Relaxed point defects in Ti3O3N2 (Cmcm)

Each is one defect in a periodic cell, named by the atoms that it adds and removes. Nearby atoms may have rearranged, and its site needn't be the most stable one. Unless it was free, the lattice is the bulk crystal's, which may come from another functional.

Co in place of one Ti atom (CoN20O30Ti29, charge -1), relaxed in r2SCAN:
80
Lattice="0 -9.7488 0 0 0 9.8323 -9.5342 -4.8744 0" pbc="T T T"
Ti -3.814 -11.159 0.511
Ti -7.638 -11.147 0.516
Ti -5.721 -6.282 0.512
Ti -1.896 -6.273 0.515
Ti -0.002 -1.408 0.541
N -5.724 -11.628 0.752
N -7.625 -6.753 0.754
N -3.813 -6.753 0.752
N -0.002 -6.754 0.759
N -1.913 -1.879 0.755
O -9.527 -14.19 1.201
O -7.634 -9.313 1.16
O -3.802 -9.317 1.153
O -5.725 -4.442 1.154
O -1.89 -4.44 1.161
O 0 -2.411 2.448
O -7.634 -12.161 2.457
Ti -7.645 -7.812 2.462
Ti -3.816 -7.814 2.454
Ti -0.009 -7.82 2.508
O -5.723 -7.316 2.452
O -1.904 -7.287 2.458
Ti -5.734 -2.937 2.459
Ti -1.906 -2.939 2.464
O -3.812 -2.444 2.453
O -3.801 -9.325 3.74
O -5.732 -4.449 3.742
O -7.637 -9.309 3.757
O -0.006 -9.229 3.828
O -1.896 -4.436 3.757
N -5.716 -11.631 4.145
N -3.822 -6.758 4.145
N -7.637 -6.739 4.154
N -0.002 -6.73 4.209
N -1.9 -1.866 4.155
Ti -7.636 -11.18 4.415
Ti -3.816 -11.168 4.39
Ti -5.717 -6.288 4.389
Ti -1.896 -6.304 4.416
Ti 0.001 -1.323 4.451
Ti -3.789 -8.369 5.42
Ti -7.631 -8.344 5.425
Ti -5.744 -3.496 5.431
Ti -1.896 -3.47 5.427
Co 0 -8.267 5.458
N -7.62 -12.781 5.644
N -1.909 -7.908 5.649
N -5.726 -7.883 5.669
N -9.528 -7.837 5.678
N -3.799 -3.007 5.666
O -7.618 -10.194 6.085
O -3.837 -10.2 6.072
O -9.529 -5.262 6.117
O -5.691 -5.324 6.072
O -1.911 -5.321 6.084
O -9.529 -12.21 7.306
Ti -7.633 -11.709 7.337
Ti -1.889 -6.839 7.338
O -5.724 -12.21 7.358
O -7.625 -7.307 7.382
O -3.805 -7.33 7.363
Ti -9.527 -6.75 7.355
Ti -5.712 -6.827 7.364
O -1.903 -2.434 7.377
Ti -3.805 -1.95 7.362
O -7.643 -10.189 8.666
O -3.818 -10.192 8.662
O -5.724 -5.318 8.661
O -1.896 -5.315 8.667
O -0.007 -0.428 8.702
N -7.632 -12.753 9.068
N -9.531 -7.861 9.076
N -5.713 -7.883 9.066
N -1.894 -7.879 9.067
N -3.814 -3.008 9.065
Ti -9.531 -13.224 9.329
Ti -7.636 -8.351 9.297
Ti -3.8 -8.35 9.303
Ti -5.729 -3.478 9.304
Ti -1.894 -3.479 9.299

Co in place of one Ti atom (CoN20O30Ti29, charge +1, atomic moments summing to 1.8 μB), relaxed in r2SCAN:
80
Lattice="0 -9.7488 0 0 0 9.8323 -9.5342 -4.8744 0" pbc="T T T"
Ti -3.802 -11.154 0.526
Ti -5.732 -6.277 0.528
Ti -7.578 -11.14 0.555
Ti -1.95 -6.289 0.556
Ti -0.006 -1.368 0.564
N -5.724 -11.625 0.766
N -3.811 -6.752 0.763
N -7.629 -6.739 0.757
N -1.909 -1.873 0.758
N -9.524 -11.615 0.948
O -7.619 -9.302 1.163
O -3.828 -9.321 1.153
O 0 -9.271 1.164
O -5.703 -4.444 1.152
O -1.898 -4.438 1.161
O -7.628 -12.223 2.457
Ti -3.811 -7.854 2.455
Ti -7.626 -7.805 2.455
Co -0.002 -7.733 2.46
O -5.718 -7.298 2.455
O -1.907 -7.349 2.453
Ti -5.736 -2.975 2.455
Ti -1.925 -2.943 2.455
O -3.813 -2.436 2.456
O -0.001 -2.386 2.455
O -1.893 -4.439 3.749
O -7.622 -9.303 3.75
O -3.827 -9.32 3.76
O -0.001 -9.274 3.751
O -5.696 -4.444 3.761
N -9.526 -11.616 3.963
N -5.722 -11.624 4.145
N -3.812 -6.751 4.149
N -7.629 -6.738 4.154
N -1.908 -1.874 4.153
Ti -0.006 -1.369 4.349
Ti -3.8 -11.154 4.388
Ti -7.576 -11.146 4.356
Ti -5.734 -6.276 4.385
Ti -1.955 -6.287 4.355
Ti 0 -8.4 5.433
Ti -7.632 -8.344 5.438
Ti -1.895 -3.479 5.438
Ti -3.806 -8.36 5.456
Ti -5.723 -3.485 5.454
N -7.647 -12.722 5.644
N -1.882 -7.854 5.646
N -9.531 -7.852 5.666
N -5.709 -7.874 5.67
N -3.818 -3.003 5.67
O -7.654 -10.185 6.063
O -3.798 -10.188 6.08
O -5.74 -5.311 6.08
O -1.886 -5.319 6.059
O -0.006 -0.422 6.079
O -9.533 -12.199 7.371
O -5.737 -12.209 7.372
Ti -7.642 -11.67 7.371
Ti -3.806 -11.693 7.373
O -7.624 -7.328 7.373
O -3.796 -7.337 7.373
Ti -9.525 -6.816 7.374
Ti -5.706 -6.814 7.371
Ti -1.873 -6.799 7.374
O -1.906 -2.463 7.372
O -7.663 -10.185 8.683
O -3.798 -10.189 8.665
O -5.734 -5.311 8.664
O -1.876 -5.318 8.682
O -0.004 -0.42 8.667
N -7.648 -12.725 9.097
N -5.711 -7.873 9.075
N -1.883 -7.853 9.099
N -9.531 -7.849 9.08
N -3.819 -3.005 9.075
Ti -9.53 -13.273 9.315
Ti -3.807 -8.359 9.288
Ti -7.633 -8.343 9.302
Ti -5.726 -3.486 9.29
Ti -1.898 -3.478 9.307

Co in place of one Ti atom (CoN20O30Ti29, charge +3, atomic moments summing to 2 μB), loosely relaxed in r2SCAN:
80
Lattice="0 -9.7488 0 0 0 9.8323 -9.5342 -4.8744 0" pbc="T T T"
Ti -3.852 -11.151 0.527
Ti -7.666 -11.117 0.481
Ti -9.483 -6.307 0.465
Ti -5.688 -6.266 0.531
Ti -1.859 -6.232 0.6
N -9.526 -11.649 0.707
N -7.59 -6.748 0.732
N -1.913 -1.818 0.715
N -5.773 -11.637 0.786
N -3.766 -6.739 0.829
O -7.594 -9.318 1.14
O -0.017 -9.322 1.077
O -3.801 -9.31 1.183
O -5.735 -4.433 1.171
O -1.868 -4.384 1.151
Ti -9.52 -12.911 2.335
Ti -7.655 -7.849 2.428
Ti -3.877 -7.832 2.448
O -9.52 -7.277 2.406
Ti -5.699 -2.938 2.422
Ti -1.891 -2.829 2.405
O -3.82 -2.397 2.437
O -5.719 -7.34 2.451
O -7.756 -12.139 2.631
O -1.774 -7.167 2.571
O -9.426 -14.228 3.648
O -7.791 -9.353 3.728
O -1.99 -4.314 3.674
O -3.785 -9.285 3.776
O -5.686 -4.422 3.766
N -5.65 -11.551 4.132
N -7.626 -6.797 4.126
N -3.885 -6.732 4.184
Ti -2.211 -6.008 4.183
N -1.872 -1.843 4.163
Ti -7.394 -11.155 4.356
Ti -3.736 -11.106 4.398
Ti -9.495 -6.243 4.356
Ti -5.811 -6.222 4.371
N -0.898 -7.339 4.99
Ti -7.685 -8.399 5.416
Ti -3.986 -8.364 5.49
N -1.642 -8.176 5.465
Ti -5.692 -3.493 5.486
Ti -1.899 -3.427 5.501
Co -9.262 -13.454 5.603
N -7.583 -12.67 5.595
N -5.752 -7.911 5.667
N -0.003 -3.061 5.68
N -3.809 -2.958 5.673
O -2.013 -5.337 5.967
O -7.523 -10.179 6.067
O -3.777 -10.157 6.102
O -9.323 -5.455 6.09
O -5.799 -5.309 6.075
O -3.722 -7.323 7.213
Ti -7.613 -11.657 7.342
O -5.714 -12.221 7.363
Ti -3.817 -11.669 7.383
O -7.588 -7.365 7.394
Ti -9.487 -6.853 7.369
Ti -5.7 -6.805 7.39
O -1.905 -2.461 7.372
O -0.027 -7.197 7.454
Ti -1.877 -6.641 7.531
O -0.004 -0.437 8.631
O -7.614 -10.173 8.651
O -3.842 -10.168 8.682
O -5.657 -5.313 8.664
O -1.914 -5.253 8.676
N -7.622 -12.755 9.028
N -9.508 -7.881 9.096
N -5.65 -7.85 9.059
N -1.926 -7.814 9.069
N -3.828 -2.974 9.09
Ti -9.521 -13.199 9.17
Ti -3.782 -8.372 9.339
Ti -7.582 -8.342 9.276
Ti -5.739 -3.482 9.291
Ti -1.915 -3.387 9.325

Co in place of one Ti atom (CoN20O30Ti29, charge -3, atomic moments summing to 2 μB), loosely relaxed in r2SCAN:
80
Lattice="0 -9.7488 0 0 0 9.8323 -9.5342 -4.8744 0" pbc="T T T"
Ti -7.663 -11.168 0.549
Ti -3.803 -11.15 0.515
Ti -9.53 -6.283 0.515
Ti -5.727 -6.275 0.515
Ti -1.867 -6.292 0.546
N -5.706 -11.632 0.739
N -3.831 -6.751 0.741
N 0 -6.718 0.674
N -7.626 -6.758 0.756
N -1.907 -1.883 0.754
O -9.527 -14.232 1.105
O -7.616 -9.315 1.158
O -3.807 -9.308 1.166
O -5.74 -4.431 1.166
O -1.923 -4.438 1.164
Ti -5.742 -12.661 2.458
O -7.569 -12.064 2.456
Co -0.011 -7.933 2.457
Ti -7.631 -7.804 2.454
Ti -3.8 -7.78 2.454
O -5.717 -7.281 2.456
O -1.964 -7.198 2.458
Ti -1.912 -2.932 2.454
O -0.001 -2.451 2.457
O -3.815 -2.41 2.459
O -7.606 -9.31 3.749
O -5.738 -4.434 3.749
O -9.524 -14.228 3.812
O -3.803 -9.306 3.75
O -1.916 -4.437 3.752
N -5.706 -11.628 4.176
N -7.63 -6.759 4.156
N -3.83 -6.752 4.173
N 0 -6.718 4.239
N -1.91 -1.883 4.16
Ti -7.667 -11.164 4.365
Ti -3.807 -11.147 4.393
Ti -5.726 -6.279 4.394
Ti -1.869 -6.293 4.365
Ti -0.001 -1.406 4.396
Ti -7.625 -8.356 5.444
Ti -3.816 -8.331 5.433
Ti 0 -8.341 5.421
Ti -1.896 -3.481 5.44
Ti -5.72 -3.449 5.429
N -7.619 -12.755 5.682
N -9.53 -7.901 5.683
N -5.719 -7.881 5.685
N -1.906 -7.88 5.68
N -3.807 -3.005 5.69
O -7.624 -10.185 6.078
O -3.807 -10.185 6.077
O -5.72 -5.307 6.072
O -1.917 -5.309 6.08
O -0.006 -0.456 6.1
O -9.531 -12.165 7.373
O -5.72 -12.174 7.37
Ti -7.629 -11.682 7.378
O -7.624 -7.305 7.371
O -3.808 -7.304 7.373
Ti -9.526 -6.824 7.373
Ti -5.715 -6.813 7.369
Ti -1.894 -6.808 7.372
O -1.904 -2.437 7.373
Ti -3.802 -1.946 7.373
O 0.001 -0.458 8.646
O -7.613 -10.185 8.662
O -3.803 -10.184 8.669
O -5.721 -5.312 8.665
O -1.904 -5.312 8.667
N -7.62 -12.758 9.058
N -9.53 -7.905 9.06
N -5.718 -7.878 9.056
N -1.905 -7.883 9.064
N -3.811 -3.01 9.051
Ti -7.631 -8.356 9.3
Ti -3.815 -8.33 9.316
Ti 0.001 -8.342 9.33
Ti -5.717 -3.454 9.314
Ti -1.901 -3.479 9.302

Co in place of one Ti atom (CoN20O30Ti29, charge -2, atomic moments summing to 2.9 μB), loosely relaxed in r2SCAN:
80
Lattice="0 -9.7488 0 0 0 9.8323 -9.5342 -4.8744 0" pbc="T T T"
Ti -7.634 -11.165 0.528
Ti -3.812 -11.158 0.519
Ti -5.723 -6.282 0.521
Ti -1.898 -6.289 0.528
Ti -0.002 -1.394 0.511
N -0.003 -6.752 0.744
N -5.716 -11.628 0.763
N -7.628 -6.753 0.758
N -3.822 -6.755 0.763
N -1.908 -1.877 0.759
O -9.522 -14.198 1.111
O -7.636 -9.319 1.172
O -3.828 -9.321 1.166
O -5.695 -4.447 1.164
O -1.894 -4.444 1.171
O -7.617 -12.215 2.438
O -1.919 -7.34 2.444
O -0.001 -2.46 2.445
Ti -7.642 -7.819 2.469
Ti -3.822 -7.817 2.474
Ti -0.009 -7.839 2.484
O -5.726 -7.302 2.458
Ti -5.731 -2.94 2.476
Ti -1.91 -2.944 2.471
O -3.81 -2.428 2.456
O -0.002 -9.342 3.651
O -7.553 -9.306 3.759
O -3.797 -9.312 3.758
O -5.738 -4.439 3.756
O -1.979 -4.432 3.758
N 0.001 -6.602 4.016
N -5.719 -11.624 4.149
N -7.629 -6.746 4.156
N -3.82 -6.747 4.151
N -1.909 -1.871 4.155
Ti -7.675 -11.173 4.417
Ti -3.823 -11.152 4.399
Ti -5.711 -6.277 4.4
Ti -1.859 -6.303 4.418
Ti 0 -1.351 4.407
Co -9.533 -13.198 5.371
Ti -7.62 -8.341 5.423
Ti -1.911 -3.471 5.424
Ti -3.771 -8.33 5.451
Ti -5.76 -3.46 5.453
N -7.623 -12.732 5.686
N -9.532 -7.897 5.661
N -5.715 -7.871 5.679
N -1.905 -7.858 5.687
N -3.812 -2.994 5.678
O -7.655 -10.182 6.087
O -3.822 -10.185 6.085
O -9.526 -5.361 6.08
O -5.707 -5.311 6.083
O -1.875 -5.308 6.087
Ti -9.526 -6.804 7.33
O -5.713 -12.196 7.374
Ti -7.64 -11.688 7.363
Ti -3.804 -11.688 7.365
O -7.624 -7.328 7.374
O -3.815 -7.315 7.377
Ti -5.713 -6.818 7.368
Ti -1.875 -6.816 7.364
O -1.905 -2.453 7.375
O -9.53 -12.086 7.51
O -0.009 -0.439 8.649
O -7.596 -10.186 8.684
O -3.817 -10.187 8.672
O -5.724 -5.313 8.671
O -1.94 -5.311 8.683
N -7.606 -12.758 9.085
N -9.53 -7.888 9.079
N -5.722 -7.876 9.072
N -1.92 -7.885 9.084
N -3.805 -3 9.074
Ti -9.531 -13.217 9.274
Ti -7.641 -8.355 9.313
Ti -3.815 -8.347 9.32
Ti -5.714 -3.475 9.32
Ti -1.891 -3.481 9.312

Co in place of one Ti atom (CoN20O30Ti29, atomic moments summing to 1 μB), loosely relaxed in r2SCAN:
80
Lattice="0 -9.7488 0 0 0 9.8323 -9.5342 -4.8744 0" pbc="T T T"
Ti -3.819 -11.156 0.506
Ti -7.632 -11.143 0.512
Ti -5.714 -6.282 0.507
Ti -1.902 -6.269 0.511
Ti 0 -1.416 0.541
N -5.724 -11.631 0.746
N -7.622 -6.755 0.749
N -3.811 -6.757 0.745
N -0.002 -6.752 0.762
N -1.915 -1.881 0.751
O -3.796 -9.318 1.149
O -5.729 -4.443 1.149
O -9.531 -14.192 1.211
O -7.617 -9.312 1.153
O -1.906 -4.438 1.153
Ti -3.817 -7.819 2.448
O -9.533 -7.285 2.445
O -7.636 -12.15 2.455
Ti -7.639 -7.812 2.45
Ti -0.007 -7.812 2.47
O -5.716 -7.312 2.452
O -1.901 -7.275 2.458
Ti -5.733 -2.942 2.451
Ti -1.91 -2.936 2.45
O -3.818 -2.443 2.453
O -7.662 -9.317 3.747
O -3.801 -9.324 3.738
O -5.733 -4.448 3.739
O -1.861 -4.442 3.748
O 0 -9.23 3.846
N -5.723 -11.635 4.151
N -3.815 -6.761 4.152
N -0.002 -6.775 4.217
N -7.632 -6.749 4.153
N -1.902 -1.875 4.152
Ti -7.621 -11.158 4.39
Ti -3.811 -11.164 4.382
Ti -5.718 -6.284 4.382
Ti -1.913 -6.283 4.386
Ti -9.531 -6.242 4.441
Ti -7.625 -8.352 5.431
Ti -3.79 -8.365 5.423
Co 0.001 -8.314 5.437
Ti -5.745 -3.489 5.429
Ti -1.903 -3.477 5.433
N -7.664 -12.778 5.636
N -1.861 -7.901 5.635
N -5.714 -7.894 5.661
N -9.529 -7.84 5.676
N -3.81 -3.017 5.658
O -7.61 -10.197 6.074
O -3.817 -10.199 6.065
O -9.53 -5.271 6.105
O -5.71 -5.324 6.064
O -1.925 -5.322 6.075
O -9.53 -12.245 7.317
O -5.74 -12.217 7.335
Ti -7.638 -11.704 7.35
O -3.786 -7.344 7.336
Ti -1.876 -6.829 7.346
O -7.62 -7.313 7.369
Ti -9.523 -6.763 7.368
Ti -5.703 -6.825 7.358
O -1.906 -2.438 7.367
Ti -3.807 -1.95 7.356
O -7.658 -10.189 8.657
O -3.823 -10.194 8.656
O -5.713 -5.32 8.655
O -1.881 -5.314 8.658
O -0.001 -0.432 8.701
N -7.634 -12.751 9.066
N -9.53 -7.862 9.072
N -5.706 -7.882 9.054
N -1.89 -7.877 9.066
N -3.819 -3.008 9.054
Ti -9.532 -13.236 9.326
Ti -3.795 -8.356 9.296
Ti -7.625 -8.349 9.291
Ti -5.731 -3.483 9.298
Ti -1.903 -3.475 9.292

Co in place of one Ti atom (CoN20O30Ti29, charge +2, atomic moments summing to 2.7 μB), loosely relaxed in r2SCAN:
80
Lattice="0 -9.7488 0 0 0 9.8323 -9.5342 -4.8744 0" pbc="T T T"
Ti -3.848 -11.159 0.528
Ti -7.67 -11.134 0.51
Ti -9.506 -6.3 0.475
Ti -5.702 -6.27 0.528
Ti -1.885 -6.243 0.537
N -7.608 -6.754 0.745
N -0.01 -6.774 0.74
N -1.916 -1.839 0.729
N -5.771 -11.635 0.807
N -3.791 -6.746 0.779
O -0.046 -9.315 1.104
O -1.905 -4.408 1.138
O -7.608 -9.32 1.157
O -3.783 -9.308 1.163
O -5.733 -4.44 1.179
Ti -0.052 -8.007 2.379
Ti -7.653 -7.858 2.437
Ti -3.852 -7.835 2.436
O -9.531 -7.308 2.421
O -5.722 -7.327 2.449
Ti -5.72 -2.935 2.444
Ti -1.91 -2.868 2.412
O -3.835 -2.423 2.449
O -1.867 -7.209 2.521
O -7.778 -12.167 2.645
O -9.517 -14.275 3.632
O -7.771 -9.375 3.75
O -1.93 -4.361 3.688
O -3.811 -9.289 3.752
O -5.711 -4.434 3.773
N -7.631 -6.81 4.14
N -1.9 -1.859 4.144
N -5.695 -11.563 4.152
N -3.886 -6.744 4.171
Ti -2.166 -6.067 4.233
Ti -7.464 -11.212 4.402
Ti -3.753 -11.106 4.4
Ti -9.523 -6.293 4.357
Ti -5.803 -6.246 4.358
N -0.518 -7.055 4.835
Co -9.263 -13.464 5.435
Ti -7.682 -8.421 5.417
Ti -3.947 -8.331 5.463
N -1.469 -7.707 5.485
Ti -5.689 -3.513 5.495
Ti -1.921 -3.442 5.504
N -7.562 -12.732 5.673
N -5.733 -7.944 5.657
N -0.009 -3.056 5.68
N -3.819 -2.937 5.675
O -2.122 -5.269 6.008
O -7.56 -10.203 6.097
O -3.699 -10.139 6.088
O -9.379 -5.419 6.063
O -5.759 -5.337 6.071
O -3.734 -7.36 7.224
O -5.699 -12.214 7.389
Ti -7.612 -11.674 7.375
Ti -3.812 -11.652 7.381
O -7.595 -7.354 7.377
Ti -9.49 -6.827 7.363
Ti -5.698 -6.826 7.383
Ti -1.835 -6.706 7.433
O -1.904 -2.451 7.37
O -9.514 -12.037 7.535
O -9.531 -5.304 8.642
O -1.876 -5.275 8.644
O -7.607 -10.182 8.688
O -3.862 -10.174 8.68
O -5.669 -5.319 8.662
N -1.923 -7.833 9.036
N -7.609 -12.764 9.081
N -9.514 -7.872 9.082
N -5.674 -7.86 9.054
N -3.818 -2.978 9.091
Ti -9.52 -13.191 9.206
Ti -3.785 -8.359 9.314
Ti -7.6 -8.344 9.288
Ti -5.73 -3.489 9.304
Ti -1.914 -3.428 9.303
